Relaxed structures: Fm-3m Ca(111) on P-3m1 CaMg2Bi2(0001)

4 cells of Ca(111) on 3 of CaMg2Bi2(0001), with [1-10] along [1-100]; the film is strained by +4.4% and +4.4% in the plane and −1.4% along its normal. The learned potential PET-MAD placed the film on the substrate, for up to three pairs of terminations. DFT then relaxed up to 6 Å on each side of the interface, with the rest of the substrate held and the rest of the film rigid, and the same atoms of each slab alone.

The interface (Bi18Ca25Mg18), relaxed in r2SCAN+rVV10:
61
Lattice="0 8.1997 0 -7.1012 -4.0998 0 0 0 46.08" pbc="T T F"
Mg -4.735 -2.73 6.917
Mg -2.368 1.37 6.917
Mg -0.001 5.47 6.917
Bi -7.1 -1.364 7.536
Bi -2.366 -1.364 7.536
Bi -4.733 2.736 7.536
Ca -4.729 0.002 9.505
Ca -7.096 4.101 9.505
Ca -2.362 4.101 9.505
Bi -4.734 -2.733 11.364
Bi -2.367 1.367 11.364
Bi 0 5.466 11.364
Mg -2.367 -1.367 12.358
Mg -4.734 2.733 12.358
Mg 0 2.733 12.358
Mg -4.734 -2.733 14.327
Mg -2.367 1.367 14.327
Mg 0 5.466 14.327
Bi -2.367 -1.367 15.32
Bi -4.734 2.733 15.32
Bi 0 2.733 15.32
Ca -4.734 0 17.168
Ca 0 0 17.168
Ca -2.367 4.1 17.168
Bi -4.734 -2.733 19.015
Bi -2.367 1.367 19.015
Bi 0 5.466 19.015
Mg -2.367 -1.367 20.008
Mg -4.734 2.733 20.008
Mg 0 2.733 20.008
Mg -4.734 -2.733 21.977
Mg -2.367 1.367 21.977
Mg 0 5.466 21.977
Bi -2.366 -1.341 22.979
Bi -4.707 2.718 22.977
Bi -0.022 2.719 22.979
Ca -4.902 -0.099 24.847
Ca -2.374 4.295 24.848
Ca -6.923 4 24.852
Bi -2.361 1.363 26.056
Bi -0.006 5.465 27.044
Bi -4.738 -2.727 27.129
Mg -2.35 -0.92 27.672
Mg -4.366 2.489 27.657
Mg -0.412 2.544 27.678
Ca -5.488 -0.411 29.718
Ca -6.366 3.653 29.732
Ca -2.32 4.973 29.733
Ca -2.379 1.378 30.202
Ca -4.736 5.453 32.943
Ca -4.809 1.521 32.993
Ca -1.026 3.39 32.993
Ca -1.28 7.395 32.996
Ca -3.559 -0.69 36.085
Ca -0.009 1.36 36.085
Ca -3.559 3.41 36.085
Ca -0.009 5.459 36.085
Ca -5.925 -0.688 39.172
Ca -2.375 1.362 39.172
Ca -5.925 3.412 39.172
Ca -2.375 5.461 39.172

The strained slab of Fm-3m Ca(111) alone (Ca16), relaxed in r2SCAN+rVV10:
16
Lattice="0 8.1997 0 -7.1012 -4.0998 0 0 0 22.4" pbc="T T F"
Ca -2.382 1.382 6.55
Ca -5.932 3.432 6.548
Ca -5.931 -0.668 6.551
Ca -2.38 5.482 6.551
Ca -4.744 -2.72 9.618
Ca -1.194 -0.668 9.617
Ca -4.744 1.38 9.615
Ca -1.193 3.429 9.615
Ca -3.558 -0.673 12.764
Ca -0.007 1.377 12.764
Ca -3.558 3.426 12.764
Ca -0.007 5.476 12.764
Ca -5.924 -0.671 15.852
Ca -2.373 1.378 15.852
Ca -5.924 3.428 15.852
Ca -2.373 5.478 15.852
